Relaxed structures from a DFT study of these cases:
- Ti on Al's site in CuAl (C2/m)
- Ti on Cu's site in CuAl (C2/m)

They can include metastable forms and reference structures, such as a clean host or a free molecule. Learned potentials proposed many of the starting structures, and made any amorphous part.

A periodic cell (Al120Cu119Ti), relaxed in r2SCAN:
240
Lattice="-8.0556 -12.1939 -5.623 -8.0556 12.1939 -5.623 15.8991 0 -5.6252" pbc="T T T"
Cu -2.427 0 -15.583
Al -0.141 0 -14.155
Al -2.135 -2.01 -14.099
Al -2.135 2.01 -14.099
Al 3.826 0 -14.043
Al 1.802 -2.058 -13.845
Al -4.189 0 -13.833
Al 1.802 2.058 -13.845
Cu 5.685 -8.1 -12.613
Cu -0.292 -6.097 -12.596
Cu 5.705 -4.067 -12.589
Cu -0.292 -2.042 -12.58
Cu -6.28 0 -12.597
Cu 5.702 0 -12.589
Cu -0.292 2.042 -12.58
Cu 5.705 4.067 -12.589
Cu -0.292 6.097 -12.596
Cu 5.685 8.1 -12.613
Cu 4.054 -6.1 -12.523
Cu -1.941 -4.058 -12.541
Cu -7.925 -2.031 -12.53
Cu 4.057 -2.038 -12.525
Cu -1.956 0 -12.487
Cu -7.925 2.031 -12.53
Cu 4.057 2.038 -12.525
Cu -1.941 4.058 -12.541
Cu 4.054 6.1 -12.523
Al 6.256 -10.108 -11.296
Al 0.399 -8.128 -11.27
Al 6.393 -6.101 -11.264
Cu -4.132 -4.062 -11.256
Al 0.404 -4.068 -11.267
Al -5.591 -2.032 -11.272
Al 6.399 -2.037 -11.266
Al -11.578 0 -11.269
Al 0.408 0 -11.259
Al -5.591 2.032 -11.272
Al 6.399 2.037 -11.266
Cu -4.132 4.062 -11.256
Al 0.404 4.068 -11.267
Al 6.393 6.101 -11.264
Al 0.399 8.128 -11.27
Al 6.256 10.108 -11.296
Al 3.305 -8.13 -11.219
Al -2.682 -6.096 -11.22
Cu 1.853 -6.098 -11.244
Al 3.306 -4.068 -11.226
Cu -10.115 -2.031 -11.245
Al -2.687 -2.035 -11.214
Cu 1.858 -2.034 -11.241
Al -8.666 0 -11.217
Cu -4.142 0 -11.234
Al 3.31 0 -11.218
Cu -10.115 2.031 -11.245
Al -2.687 2.035 -11.214
Cu 1.858 2.034 -11.241
Al 3.306 4.068 -11.226
Al -2.682 6.096 -11.22
Cu 1.853 6.098 -11.244
Al 3.305 8.13 -11.219
Cu -0.34 -6.094 -9.962
Cu -6.326 -4.066 -9.963
Cu 5.644 -4.062 -9.961
Cu -0.341 -2.033 -9.968
Cu -6.328 0 -9.959
Cu 5.649 0 -9.961
Cu -0.341 2.033 -9.968
Cu -6.326 4.066 -9.963
Cu 5.644 4.062 -9.961
Cu -0.34 6.094 -9.962
Cu 3.975 -10.148 -9.882
Cu -1.982 -8.126 -9.903
Cu 5.643 -8.107 -9.943
Cu 3.997 -6.095 -9.894
Cu -1.987 -4.065 -9.9
Cu -12.265 -2.047 -9.922
Cu -7.972 -2.034 -9.895
Cu 4 -2.034 -9.898
Cu -13.964 0 -9.865
Cu -1.988 0 -9.892
Cu -12.265 2.047 -9.922
Cu -7.972 2.034 -9.895
Cu 4 2.034 -9.898
Cu -1.987 4.065 -9.9
Cu 3.997 6.095 -9.894
Cu -1.982 8.126 -9.903
Cu 5.643 8.107 -9.943
Cu 3.975 10.148 -9.882
Al -4.067 -8.134 -8.653
Al -10.069 -6.09 -8.656
Al 1.908 -6.097 -8.65
Al -4.074 -4.063 -8.655
Al 7.897 -4.066 -8.651
Al 7.895 0 -8.654
Al -4.074 4.063 -8.655
Al 7.897 4.066 -8.651
Al -10.069 6.09 -8.656
Al 1.908 6.097 -8.65
Al -4.067 8.134 -8.653
Al 1.901 -10.157 -8.647
Al 7.906 -8.114 -8.646
Al -10.048 -2.034 -8.634
Al 1.909 -2.035 -8.648
Al -4.074 0 -8.644
Al -10.048 2.034 -8.634
Al 1.909 2.035 -8.648
Al 7.906 8.114 -8.646
Al 1.901 10.157 -8.647
Al -0.106 -8.128 -8.436
Al -6.088 -6.092 -8.444
Al 5.876 -6.092 -8.427
Al -12.064 -4.078 -8.429
Al -0.106 -4.061 -8.436
Al 11.852 -4.078 -8.442
Al -6.091 -2.033 -8.436
Al 5.879 -2.033 -8.435
Al -0.106 0 -8.436
Al -6.091 2.033 -8.436
Al 5.879 2.033 -8.435
Al -12.064 4.078 -8.429
Al -0.106 4.061 -8.436
Al 11.852 4.078 -8.442
Al -6.088 6.092 -8.444
Al 5.876 6.092 -8.427
Al -0.106 8.128 -8.436
Al -2.113 -10.157 -8.224
Al -8.118 -8.114 -8.225
Al 3.855 -8.134 -8.219
Al -2.12 -6.097 -8.221
Al 9.857 -6.09 -8.215
Al -8.109 -4.066 -8.22
Al 3.862 -4.063 -8.217
Al -2.121 -2.035 -8.223
Al 9.836 -2.034 -8.237
Al -8.107 0 -8.217
Al 3.862 0 -8.227
Al -2.121 2.035 -8.223
Al 9.836 2.034 -8.237
Al -8.109 4.066 -8.22
Al 3.862 4.063 -8.217
Al -2.12 6.097 -8.221
Al 9.857 6.09 -8.215
Al -8.118 8.114 -8.225
Al 3.855 8.134 -8.219
Al -2.113 10.157 -8.224
Cu -4.188 -10.148 -6.989
Cu 1.77 -8.126 -6.968
Cu -4.21 -6.095 -6.977
Cu 1.775 -4.065 -6.971
Cu -4.212 -2.034 -6.974
Cu 7.76 -2.034 -6.976
Cu 1.776 0 -6.979
Cu 13.751 0 -7.006
Cu -4.212 2.034 -6.974
Cu 7.76 2.034 -6.976
Cu 1.775 4.065 -6.971
Cu -4.21 6.095 -6.977
Cu 1.77 8.126 -6.968
Cu -4.188 10.148 -6.989
Cu -5.855 -8.107 -6.928
Cu 0.128 -6.094 -6.909
Cu -5.856 -4.062 -6.911
Cu 6.114 -4.066 -6.908
Cu 0.129 -2.033 -6.904
Cu 12.053 -2.047 -6.949
Cu -5.861 0 -6.91
Cu 6.116 0 -6.912
Cu 0.129 2.033 -6.904
Cu 12.053 2.047 -6.949
Cu -5.856 4.062 -6.911
Cu 6.114 4.066 -6.908
Cu 0.128 6.094 -6.909
Cu -5.855 8.107 -6.928
Al -3.517 -8.13 -5.653
Al 2.469 -6.096 -5.651
Al 2.475 -2.035 -5.657
Al -3.522 0 -5.653
Al 8.454 0 -5.654
Al 2.475 2.035 -5.657
Al 2.469 6.096 -5.651
Al -3.517 8.13 -5.653
Al -6.468 -10.108 -5.576
Cu -8.056 -8.16 -5.623
Al -0.612 -8.128 -5.601
Al -6.605 -6.101 -5.607
Cu -2.065 -6.098 -5.627
Cu -8.056 -4.082 -5.623
Al -3.518 -4.068 -5.645
Al -0.616 -4.068 -5.604
Cu 3.92 -4.062 -5.615
Al -6.611 -2.037 -5.605
Cu -2.07 -2.034 -5.63
Al 5.378 -2.032 -5.599
Cu 9.903 -2.031 -5.626
Cu -8.056 0 -5.623
Al -0.62 0 -5.612
Cu 3.93 0 -5.637
Al 11.366 0 -5.602
Al -6.611 2.037 -5.605
Cu -2.07 2.034 -5.63
Al 5.378 2.032 -5.599
Cu 9.903 2.031 -5.626
Cu -8.056 4.082 -5.623
Al -3.518 4.068 -5.645
Al -0.616 4.068 -5.604
Cu 3.92 4.062 -5.615
Al -6.605 6.101 -5.607
Cu -2.065 6.098 -5.627
Al -0.612 8.128 -5.601
Cu -8.056 8.16 -5.623
Al -6.468 10.108 -5.576
Cu 1.744 0 -4.384
Cu -5.897 -8.1 -4.259
Cu -4.266 -6.1 -4.348
Cu 0.08 -6.097 -4.275
Cu -5.917 -4.067 -4.282
Cu 1.729 -4.058 -4.331
Cu -4.269 -2.038 -4.346
Cu 0.08 -2.042 -4.291
Cu 7.713 -2.031 -4.342
Cu -5.914 0 -4.283
Cu 6.068 0 -4.274
Cu -4.269 2.038 -4.346
Cu 0.08 2.042 -4.291
Cu 7.713 2.031 -4.342
Cu -5.917 4.067 -4.282
Cu 1.729 4.058 -4.331
Cu -4.266 6.1 -4.348
Cu 0.08 6.097 -4.275
Cu -5.897 8.1 -4.259
Al -2.014 -2.058 -3.026
Al 3.977 0 -3.039
Al -2.014 2.058 -3.026
Al 1.923 -2.01 -2.772
Al -4.038 0 -2.828
Al 7.95 0 -2.813
Al 1.923 2.01 -2.772
Al -0.071 0 -2.716
Cu 2.215 0 -1.288
Ti 0 0 0

A periodic cell (Al120Cu119Ti), relaxed in r2SCAN:
240
Lattice="-8.0556 -12.1939 -5.623 -8.0556 12.1939 -5.623 15.8991 0 -5.6252" pbc="T T T"
Cu -2.401 0 -15.569
Al -0.157 0 -14.266
Al 3.803 -4.07 -14.062
Al 3.803 4.07 -14.062
Al -2.173 -2.036 -14.046
Al -2.173 2.036 -14.046
Al 1.791 -2.035 -13.846
Al -4.194 0 -13.836
Al 1.791 2.035 -13.846
Cu 5.711 -8.119 -12.59
Cu -0.291 -6.098 -12.598
Cu 5.682 -4.081 -12.611
Cu -7.935 -2.035 -12.552
Cu -0.295 -2.031 -12.586
Cu -6.288 0 -12.586
Cu 5.676 0 -12.608
Cu -7.935 2.035 -12.552
Cu -0.295 2.031 -12.586
Cu 5.682 4.081 -12.611
Cu -0.291 6.098 -12.598
Cu 5.711 8.119 -12.59
Cu 4.043 -6.106 -12.534
Cu -1.937 -4.063 -12.514
Cu 4.031 -2.036 -12.544
Cu -1.94 0 -12.527
Cu 4.031 2.036 -12.544
Cu -1.937 4.063 -12.514
Cu 4.043 6.106 -12.534
Al 0.403 -8.129 -11.273
Al 6.379 -6.106 -11.267
Al 0.398 -4.063 -11.266
Cu 7.811 -4.105 -11.25
Cu -10.127 -2.032 -11.258
Al -5.595 -2.032 -11.283
Al 6.337 -2.043 -11.284
Al -11.575 0 -11.278
Cu -4.138 0 -11.251
Al 0.4 0 -11.26
Cu -10.127 2.032 -11.258
Al -5.595 2.032 -11.283
Al 6.337 2.043 -11.284
Al 0.398 4.063 -11.266
Cu 7.811 4.105 -11.25
Al 6.379 6.106 -11.267
Al 0.403 8.129 -11.273
Al 6.408 -10.162 -11.249
Al 3.3 -8.127 -11.209
Cu 7.848 -8.137 -11.243
Al -2.682 -6.093 -11.214
Cu 1.851 -6.095 -11.245
Cu -4.135 -4.063 -11.242
Al 3.307 -4.067 -11.224
Al -2.686 -2.028 -11.21
Cu 1.85 -2.035 -11.248
Cu -16.105 0 -11.244
Al -8.666 0 -11.236
Al 3.296 0 -11.226
Al -2.686 2.028 -11.21
Cu 1.85 2.035 -11.248
Cu -4.135 4.063 -11.242
Al 3.307 4.067 -11.224
Al -2.682 6.093 -11.214
Cu 1.851 6.095 -11.245
Al 3.3 8.127 -11.209
Cu 7.848 8.137 -11.243
Al 6.408 10.162 -11.249
Cu 5.645 -8.132 -9.965
Cu -0.344 -6.092 -9.961
Cu -6.334 -4.076 -9.974
Cu 5.637 -4.073 -9.96
Cu -12.327 -2.035 -9.97
Cu 5.633 0 -9.966
Cu -12.327 2.035 -9.97
Cu -6.334 4.076 -9.974
Cu 5.637 4.073 -9.96
Cu -0.344 6.092 -9.961
Cu 5.645 8.132 -9.965
Cu 4.002 -10.161 -9.877
Cu -1.982 -8.135 -9.91
Cu 3.998 -6.102 -9.895
Cu -1.999 -4.056 -9.876
Cu -7.988 -2.042 -9.914
Cu -0.348 -2.032 -9.948
Cu 3.993 -2.033 -9.898
Cu -13.971 0 -9.895
Cu -6.324 0 -9.918
Cu -1.984 0 -9.893
Cu -7.988 2.042 -9.914
Cu -0.348 2.032 -9.948
Cu 3.993 2.033 -9.898
Cu -1.999 4.056 -9.876
Cu 3.998 6.102 -9.895
Cu -1.982 8.135 -9.91
Cu 4.002 10.161 -9.877
Al 1.911 -10.159 -8.655
Al -4.071 -8.124 -8.655
Al -10.069 -6.105 -8.653
Al 1.914 -6.099 -8.651
Al -10.084 -2.053 -8.662
Al 1.91 -2.029 -8.656
Al -4.066 0 -8.668
Al 7.949 0 -8.713
Al 1.91 2.029 -8.656
Al -10.084 2.053 -8.662
Al -10.069 6.105 -8.653
Al 1.914 6.099 -8.651
Al -4.071 8.124 -8.655
Al 1.911 10.159 -8.655
Al 7.893 -8.132 -8.646
Al -4.08 -4.078 -8.641
Al 7.902 -4.061 -8.648
Al -4.08 4.078 -8.641
Al 7.902 4.061 -8.648
Al 7.893 8.132 -8.646
Al -6.069 -2.076 -8.487
Al -6.069 2.076 -8.487
Al -0.105 -8.126 -8.442
Al -6.096 -6.107 -8.438
Al 5.877 -6.101 -8.429
Al -0.107 -4.064 -8.431
Al 11.869 -4.059 -8.424
Al 5.888 -2.036 -8.446
Al -12.089 0 -8.445
Al -0.106 0 -8.428
Al 11.889 0 -8.37
Al 5.888 2.036 -8.446
Al -0.107 4.064 -8.431
Al 11.869 4.059 -8.424
Al -6.096 6.107 -8.438
Al 5.877 6.101 -8.429
Al -0.105 8.126 -8.442
Al -8.188 0 -8.295
Al -2.126 -10.159 -8.231
Al -8.1 -8.12 -8.217
Al 3.867 -8.129 -8.212
Al -2.119 -6.103 -8.214
Al 9.852 -6.092 -8.219
Al -8.116 -4.06 -8.22
Al 3.867 -4.059 -8.22
Al -2.143 -2.028 -8.192
Al 9.864 -1.963 -8.242
Al 3.868 0 -8.224
Al -2.143 2.028 -8.192
Al 9.864 1.963 -8.242
Al -8.116 4.06 -8.22
Al 3.867 4.059 -8.22
Al -2.119 6.103 -8.214
Al 9.852 6.092 -8.219
Al -8.1 8.12 -8.217
Al 3.867 8.129 -8.212
Al -2.126 10.159 -8.231
Cu -5.963 0 -7.098
Cu -4.206 -10.162 -6.98
Cu 1.774 -8.129 -6.974
Cu -4.211 -6.101 -6.975
Cu 1.781 -4.069 -6.975
Cu 7.763 -2.041 -6.965
Cu 1.784 0 -6.977
Cu 13.775 0 -6.961
Cu 7.763 2.041 -6.965
Cu 1.781 4.069 -6.975
Cu -4.211 6.101 -6.975
Cu 1.774 8.129 -6.974
Cu -4.206 10.162 -6.98
Cu -5.856 -8.134 -6.908
Cu 0.131 -6.101 -6.915
Cu -5.86 -4.092 -6.922
Cu 6.114 -4.071 -6.911
Cu -4.264 -1.973 -6.891
Cu 0.147 -2.04 -6.914
Cu 12.145 -2.048 -6.859
Cu 6.147 0 -6.95
Cu -4.264 1.973 -6.891
Cu 0.147 2.04 -6.914
Cu 12.145 2.048 -6.859
Cu -5.86 4.092 -6.922
Cu 6.114 4.071 -6.911
Cu 0.131 6.101 -6.915
Cu -5.856 8.134 -6.908
Al 2.475 -6.096 -5.65
Al -6.722 -2.119 -5.706
Al 2.482 -2.033 -5.656
Cu -8.089 0 -5.672
Al 8.466 0 -5.661
Al 2.482 2.033 -5.656
Al -6.722 2.119 -5.706
Al 2.475 6.096 -5.65
Al -6.596 -10.161 -5.602
Al -3.52 -8.131 -5.649
Al -0.619 -8.128 -5.613
Al -6.609 -6.104 -5.605
Cu -2.066 -6.1 -5.619
Al -3.507 -4.071 -5.645
Al -0.589 -4.08 -5.6
Cu 3.927 -4.066 -5.626
Cu -2.018 -2.071 -5.633
Al 5.379 -2.029 -5.617
Cu 9.918 -2.033 -5.635
Al -3.315 0 -5.628
Al -0.566 0 -5.598
Cu 3.931 0 -5.635
Al 11.371 0 -5.575
Al 5.379 2.029 -5.617
Cu 9.918 2.033 -5.635
Cu -2.018 2.071 -5.633
Al -3.507 4.071 -5.645
Al -0.589 4.08 -5.6
Cu 3.927 4.066 -5.626
Al -6.609 6.104 -5.605
Cu -2.066 6.1 -5.619
Al -3.52 8.131 -5.649
Al -0.619 8.128 -5.613
Al -6.596 10.161 -5.602
Ti -5.751 0 -4.563
Cu -5.917 -8.117 -4.271
Cu -4.266 -6.095 -4.341
Cu 0.081 -6.102 -4.277
Cu -5.911 -4.051 -4.282
Cu 1.739 -4.064 -4.343
Cu -4.187 -2.054 -4.31
Cu 0.097 -2.039 -4.269
Cu 7.721 -2.031 -4.334
Cu 1.736 0 -4.338
Cu 6.075 0 -4.293
Cu 0.097 2.039 -4.269
Cu 7.721 2.031 -4.334
Cu -4.187 2.054 -4.31
Cu -5.911 4.051 -4.282
Cu 1.739 4.064 -4.343
Cu -4.266 6.095 -4.341
Cu 0.081 6.102 -4.277
Cu -5.917 8.117 -4.271
Al -1.976 -2.065 -2.998
Al 3.985 0 -3.036
Al -1.976 2.065 -2.998
Al 1.974 -2.032 -2.815
Al 7.952 0 -2.821
Al 1.974 2.032 -2.815
Al -0.046 0 -2.598
Cu 2.202 0 -1.286

A periodic cell (Al120Cu119Ti), relaxed in r2SCAN:
240
Lattice="-8.0556 -12.1939 -5.623 -8.0556 12.1939 -5.623 15.8991 0 -5.6252" pbc="T T T"
Cu -2.472 -0.052 -15.702
Al -0.186 -0.023 -14.308
Al 3.819 -4.066 -14.055
Al -2.2 -2.032 -14.066
Al 3.819 0.001 -14.055
Al -2.183 2.001 -14.081
Al -8.174 0.001 -14.048
Al 1.796 -2.032 -13.844
Al -4.186 0.003 -13.825
Al 1.798 2.025 -13.848
Cu 5.706 -8.119 -12.6
Cu 5.695 -4.064 -12.593
Cu -0.303 -2.032 -12.61
Cu -6.292 0.004 -12.577
Cu 5.695 -0.001 -12.593
Cu -0.301 2.016 -12.623
Cu 5.706 4.054 -12.6
Cu -0.305 6.086 -12.598
Cu 5.761 8.114 -12.647
Cu 4.052 -6.101 -12.527
Cu -1.941 -4.055 -12.518
Cu -7.946 -2.032 -12.51
Cu 4.049 -2.032 -12.531
Cu -1.941 -0.01 -12.518
Cu -7.928 2.034 -12.538
Cu 4.052 2.036 -12.527
Cu -1.948 4.05 -12.542
Cu 4.053 6.07 -12.52
Al 6.403 -10.158 -11.285
Al 0.378 -8.108 -11.279
Cu 1.843 -6.077 -11.255
Al 6.397 -6.096 -11.27
Al 0.393 -4.056 -11.275
Al -5.596 -2.032 -11.255
Cu 1.848 -2.032 -11.25
Al 6.398 -2.032 -11.271
Al -11.57 0.004 -11.267
Al 0.393 -0.008 -11.275
Al -5.589 2.031 -11.27
Cu 1.843 2.013 -11.255
Al 6.397 2.031 -11.27
Al 0.378 4.044 -11.279
Cu -4.131 4.056 -11.255
Al 6.403 6.094 -11.285
Al 0.348 8.113 -11.258
Al 6.574 10.162 -11.29
Al 3.29 -8.112 -11.214
Al -2.685 -6.088 -11.229
Cu -4.14 -4.063 -11.239
Al 3.304 -4.061 -11.225
Cu -10.127 -2.032 -11.239
Al -2.686 -2.032 -11.21
Al -8.675 0.003 -11.206
Cu -4.14 -0.002 -11.239
Al 3.304 -0.003 -11.225
Cu -10.12 2.039 -11.245
Al -2.685 2.024 -11.229
Al 3.29 4.047 -11.214
Al -2.675 6.089 -11.226
Cu 1.821 6.056 -11.244
Al 3.192 8.057 -11.186
Cu 5.584 8.181 -10.079
Cu 5.647 -8.131 -9.968
Cu -0.347 -6.086 -9.97
Cu 5.651 -4.064 -9.961
Cu -12.312 -2.032 -9.954
Cu -0.344 -2.032 -9.958
Cu 5.651 -0.001 -9.961
Cu -12.312 2.033 -9.957
Cu -0.347 2.022 -9.97
Cu -6.319 4.06 -9.965
Cu 5.647 4.066 -9.968
Cu 3.991 -10.147 -9.899
Cu -1.991 -8.118 -9.899
Cu 3.998 -6.091 -9.9
Cu -6.328 -4.065 -9.939
Cu -1.994 -4.062 -9.885
Cu -7.977 -2.032 -9.888
Cu 3.998 -2.032 -9.901
Cu -13.956 0.007 -9.888
Cu -6.328 0 -9.939
Cu -1.994 -0.003 -9.885
Cu -7.974 2.035 -9.898
Cu 3.998 2.026 -9.9
Cu -1.991 4.054 -9.899
Cu -0.354 6.078 -9.948
Cu 3.991 6.083 -9.899
Cu -1.991 8.122 -9.897
Cu 3.926 10.162 -9.847
Al 1.907 -10.16 -8.652
Al -4.072 -8.118 -8.651
Al 7.893 -8.143 -8.659
Al 1.906 -6.097 -8.655
Al 1.91 -2.032 -8.654
Al 1.906 2.033 -8.655
Al -4.072 4.054 -8.651
Al 7.893 4.078 -8.659
Al 1.907 6.095 -8.652
Al -4.069 8.122 -8.654
Al 7.87 8.152 -8.685
Al -10.063 -6.092 -8.649
Al -4.075 -4.065 -8.637
Al 7.904 -4.062 -8.65
Al -10.065 -2.032 -8.644
Al -4.075 0 -8.637
Al 7.904 -0.003 -8.65
Al -10.063 2.027 -8.649
Al -10.042 6.079 -8.642
Al 1.882 10.162 -8.592
Al 5.873 6.128 -8.458
Al -0.113 -8.116 -8.433
Al -6.09 -6.101 -8.436
Al 5.882 -6.103 -8.441
Al -0.111 -4.064 -8.432
Al 11.836 -4.092 -8.402
Al -6.101 -2.032 -8.416
Al 5.874 -2.032 -8.438
Al -0.111 -0.001 -8.432
Al 11.836 0.027 -8.402
Al -6.09 2.036 -8.436
Al 5.882 2.038 -8.441
Al -12.078 4.055 -8.433
Al -0.113 4.051 -8.433
Al -6.074 6.09 -8.444
Al -0.118 8.128 -8.425
Al -2.127 -10.152 -8.218
Al -8.103 -8.127 -8.221
Al 3.863 -8.136 -8.225
Al -2.123 -6.091 -8.214
Al 9.841 -6.119 -8.219
Al -8.119 -4.068 -8.215
Al 3.86 -4.068 -8.229
Al -2.129 -2.032 -8.214
Al 9.869 -2.032 -8.178
Al -8.119 0.004 -8.215
Al 3.86 0.004 -8.229
Al -2.123 2.027 -8.214
Al 9.841 2.055 -8.219
Al -8.103 4.063 -8.221
Al 3.863 4.071 -8.225
Al -2.127 6.087 -8.218
Al 9.853 6.105 -8.225
Al -8.058 8.089 -8.239
Al 3.87 8.127 -8.202
Al -2.13 10.162 -8.216
Cu -4.204 -10.153 -6.971
Cu 1.774 -8.126 -6.974
Cu -4.213 -6.092 -6.962
Cu 1.778 -4.067 -6.979
Cu 7.745 -2.032 -6.969
Cu 1.778 0.002 -6.979
Cu 13.817 0.015 -7.024
Cu -4.213 2.028 -6.962
Cu 7.751 2.044 -6.975
Cu 1.774 4.061 -6.974
Cu -4.204 6.089 -6.971
Cu 7.754 6.113 -7
Cu 1.764 8.126 -6.954
Cu -4.212 10.162 -6.971
Cu -5.852 -8.124 -6.912
Cu 0.127 -6.09 -6.9
Cu -5.868 -4.066 -6.918
Cu 6.105 -4.067 -6.918
Cu -4.221 -2.032 -6.938
Cu 0.133 -2.032 -6.912
Cu -5.868 0.001 -6.918
Cu 6.105 0.003 -6.918
Cu 0.127 2.025 -6.9
Cu 12.108 2.059 -6.897
Cu -5.852 4.059 -6.912
Cu 6.107 4.079 -6.919
Cu 0.128 6.095 -6.915
Cu -5.835 8.121 -6.91
Ti 12.206 -2.032 -6.798
Al 2.482 -6.102 -5.658
Al 2.481 -2.032 -5.661
Al 2.482 2.038 -5.658
Cu -8.012 -12.161 -5.628
Al -6.576 -10.148 -5.601
Cu -8.051 -8.133 -5.627
Al -3.519 -8.123 -5.641
Al -0.612 -8.129 -5.601
Al -6.604 -6.103 -5.609
Cu -2.065 -6.094 -5.616
Cu -8.056 -4.064 -5.625
Al -3.532 -4.062 -5.639
Al -0.613 -4.062 -5.584
Cu 3.927 -4.068 -5.63
Al -6.588 -2.032 -5.564
Cu -2.057 -2.032 -5.642
Al 5.374 -2.032 -5.597
Cu 9.867 -2.032 -5.584
Cu -8.056 -0.001 -5.625
Al -3.532 -0.002 -5.639
Al -0.613 -0.003 -5.584
Cu 3.927 0.004 -5.63
Al 8.403 0.017 -5.635
Al 11.248 0.072 -5.563
Al -6.604 2.038 -5.609
Cu -2.065 2.029 -5.616
Al 5.381 2.04 -5.603
Cu 9.877 2.074 -5.621
Cu -8.051 4.068 -5.627
Al -3.519 4.058 -5.641
Al -0.612 4.065 -5.601
Cu 3.925 4.073 -5.632
Al -6.576 6.083 -5.601
Cu -2.064 6.09 -5.622
Al 2.467 6.098 -5.647
Cu -8.012 8.096 -5.628
Al -3.515 8.125 -5.644
Al -0.619 8.126 -5.583
Al -6.558 10.162 -5.599
Cu 1.751 -4.071 -4.358
Cu 1.751 0.006 -4.358
Cu -5.906 -8.121 -4.269
Cu -4.251 -6.091 -4.312
Cu 0.1 -6.109 -4.287
Cu -5.911 -4.082 -4.291
Cu -4.23 -2.032 -4.252
Cu 0.118 -2.032 -4.293
Cu 7.705 -2.032 -4.325
Cu -5.911 0.018 -4.291
Cu 6.065 0.007 -4.274
Cu -4.251 2.026 -4.312
Cu 0.1 2.044 -4.287
Cu 7.702 2.051 -4.325
Cu -5.906 4.057 -4.269
Cu 1.736 4.069 -4.342
Cu -4.256 6.096 -4.334
Cu 0.081 6.095 -4.275
Cu -5.9 8.122 -4.265
Al -1.939 -2.032 -3.083
Al 3.986 0.007 -3.031
Al -1.987 2.05 -3.019
Al 1.968 -2.032 -2.813
Al 1.982 2.039 -2.821
Al -4.022 4.074 -2.81
Al -0.003 0.041 -2.616
Cu 2.221 0.009 -1.287
